Relaxed structures: I4/mmm In(101) on Fm-3m Co2FeGa(100)

5 cells of In(101) on 3 of Co2FeGa(100), with [10-1] along [001]; the film is strained by +2.6% and −1.9% in the plane and −0.2% along its normal. The learned potential PET-MAD placed the film on the substrate, for up to three pairs of terminations. DFT then relaxed up to 6 Å on each side of the interface, with the rest of the substrate held and the rest of the film rigid, and the same atoms of each slab alone.

The interface (Co30Fe15Ga15In25), relaxed in r2SCAN+rVV10:
85
Lattice="3.9973 3.9973 0 -7.9945 3.9973 0 0 0 40.32" pbc="T T F"
Ga 0 0 7.455
Fe -1.999 1.999 7.455
Fe 1.999 1.999 7.455
Ga -3.997 3.997 7.455
Ga 0 3.997 7.455
Fe -1.999 5.996 7.455
Co -3.997 1.999 8.868
Co 0 1.999 8.868
Co -5.996 3.997 8.868
Co -1.999 3.997 8.868
Co 1.999 3.997 8.868
Co -3.997 5.996 8.868
Fe 0 0 10.281
Ga -1.999 1.999 10.281
Ga 1.999 1.999 10.281
Fe -3.997 3.997 10.281
Fe 0 3.997 10.281
Ga -1.999 5.996 10.281
Co -3.997 1.999 11.695
Co 0 1.999 11.695
Co -5.996 3.997 11.695
Co -1.999 3.997 11.695
Co 1.999 3.997 11.695
Co -3.997 5.996 11.695
Ga 0 0 13.108
Fe -1.999 1.999 13.108
Fe 1.999 1.999 13.108
Ga -3.997 3.997 13.108
Ga 0 3.997 13.108
Fe -1.999 5.996 13.108
Co -3.997 1.999 14.521
Co 0 1.999 14.521
Co -5.996 3.997 14.521
Co -1.999 3.997 14.521
Co 1.999 3.997 14.521
Co -3.997 5.996 14.521
Ga -2.005 2.004 15.939
Fe -3.988 3.988 15.936
Fe -0.005 4.002 15.935
Ga -5.994 5.993 15.927
Ga -1.99 5.987 15.937
Fe -3.997 7.994 15.925
Co 0.003 2.002 17.326
Co -5.989 3.99 17.329
Co 1.995 3.992 17.331
Co -3.992 5.989 17.325
Co -1.992 3.995 17.378
Co 0.001 5.989 17.378
Ga -4.021 4.023 18.749
Ga -3.992 7.988 18.696
Fe -1.973 1.974 18.785
Ga 0.034 3.96 18.763
Fe -5.992 5.99 18.791
Fe -2.014 6.007 18.796
Co -6.034 4.013 20.143
Co 2.056 3.971 20.148
Co 0.025 1.936 20.152
Co -3.983 1.993 20.15
Co -1.994 3.981 20.16
Co -4.017 6.035 20.152
In -2.1 2.087 21.943
In -1.858 5.856 21.945
In -3.974 7.973 21.984
In 0.498 3.487 22.143
In -4.375 4.37 22.083
In -2.158 2.298 24.903
In -7.729 3.905 24.901
In -1.341 5.487 24.871
In 1.089 3.065 24.968
In -4.543 4.722 24.967
In -0.319 1.693 27.547
In -5.915 3.292 27.547
In -2.717 4.091 27.547
In 0.48 4.891 27.547
In -5.116 6.49 27.547
In -4.034 2.767 30.168
In -0.836 3.566 30.168
In 2.362 4.366 30.168
In -6.432 5.165 30.168
In -3.234 5.965 30.168
In -2.161 2.244 32.869
In 1.037 3.044 32.869
In -4.559 4.643 32.869
In -1.361 5.442 32.869
In -3.76 7.841 32.869

The strained slab of I4/mmm In(101) alone (In25), relaxed in r2SCAN+rVV10:
25
Lattice="3.9973 3.9973 0 -7.9945 3.9973 0 0 0 24" pbc="T T F"
In -4.011 3.024 6.618
In -0.813 3.825 6.622
In 2.385 4.625 6.623
In -6.41 5.424 6.621
In -3.212 6.222 6.619
In -2.232 2.402 9.312
In 0.966 3.2 9.313
In -7.828 3.999 9.311
In -4.629 4.799 9.31
In -1.432 5.601 9.311
In -0.346 1.829 11.99
In -5.942 3.428 11.99
In -2.744 4.228 11.99
In 0.453 5.027 11.99
In -5.143 6.626 11.99
In -4.061 2.903 14.61
In -0.863 3.702 14.61
In 2.335 4.502 14.61
In -6.459 5.301 14.61
In -3.261 6.101 14.61
In -2.188 2.381 17.312
In 1.01 3.18 17.312
In -7.784 3.98 17.312
In -4.586 4.779 17.312
In -1.388 5.578 17.312

The interface (Co30Fe15Ga15In25), relaxed in r2SCAN+rVV10:
85
Lattice="3.9973 3.9973 0 -7.9945 3.9973 0 0 0 40.32" pbc="T T F"
Co -3.997 1.999 7.303
Co 0 1.999 7.303
Co -5.996 3.997 7.303
Co -1.999 3.997 7.303
Co 1.999 3.997 7.303
Co -3.997 5.996 7.303
Fe 0 0 8.716
Ga -1.999 1.999 8.716
Ga 1.999 1.999 8.716
Fe -3.997 3.997 8.716
Fe 0 3.997 8.716
Ga -1.999 5.996 8.716
Co -3.997 1.999 10.13
Co 0 1.999 10.13
Co -5.996 3.997 10.13
Co -1.999 3.997 10.13
Co 1.999 3.997 10.13
Co -3.997 5.996 10.13
Ga 0 0 11.543
Fe -1.999 1.999 11.543
Fe 1.999 1.999 11.543
Ga -3.997 3.997 11.543
Ga 0 3.997 11.543
Fe -1.999 5.996 11.543
Co -3.997 1.999 12.956
Co 0 1.999 12.956
Co -5.996 3.997 12.956
Co -1.999 3.997 12.956
Co 1.999 3.997 12.956
Co -3.997 5.996 12.956
Fe 0 0 14.369
Ga -1.999 1.999 14.369
Ga 1.999 1.999 14.369
Fe -3.997 3.997 14.369
Fe 0 3.997 14.369
Ga -1.999 5.996 14.369
Co -3.997 1.999 15.791
Co 0.002 1.997 15.792
Co -5.998 3.999 15.792
Co -1.998 3.997 15.791
Co 2 3.996 15.79
Co -3.998 5.997 15.791
Fe -1.997 1.996 17.184
Fe 2.001 2 17.189
Ga -3.996 4.004 17.183
Ga 0.007 3.998 17.182
Ga 3.989 3.989 17.189
Fe -2.001 5.997 17.185
Co -3.988 2.001 18.637
Co -0.002 1.995 18.634
Co -5.999 3.994 18.632
Co -1.995 4.003 18.637
Co 1.998 3.997 18.674
Co -3.999 5.996 18.676
Fe -7.973 4.017 20.011
Fe -4.004 3.978 19.983
Fe -0.016 3.994 19.981
Ga -1.986 2.019 20.06
Ga 1.967 1.969 20.062
Ga -1.974 6.005 20.052
In 1.786 4.077 22.244
In -3.913 5.824 22.225
In -4.401 2.549 22.397
In -1.451 3.613 22.389
In 0.867 0.933 22.516
In -3.752 5.906 25.245
In 1.864 4.306 25.253
In 1.062 1.125 25.413
In -4.55 2.714 25.357
In -1.371 3.502 25.351
In -2.734 2.054 27.971
In 0.464 2.853 27.971
In -5.133 4.452 27.971
In -1.935 5.252 27.971
In -4.333 7.65 27.971
In -0.853 1.529 30.591
In -3.251 3.927 30.591
In -0.053 4.726 30.591
In -5.649 6.325 30.591
In -2.451 7.125 30.591
In -4.576 2.605 33.293
In -1.378 3.405 33.293
In 1.819 4.204 33.293
In -6.974 5.003 33.293
In -3.777 5.803 33.293
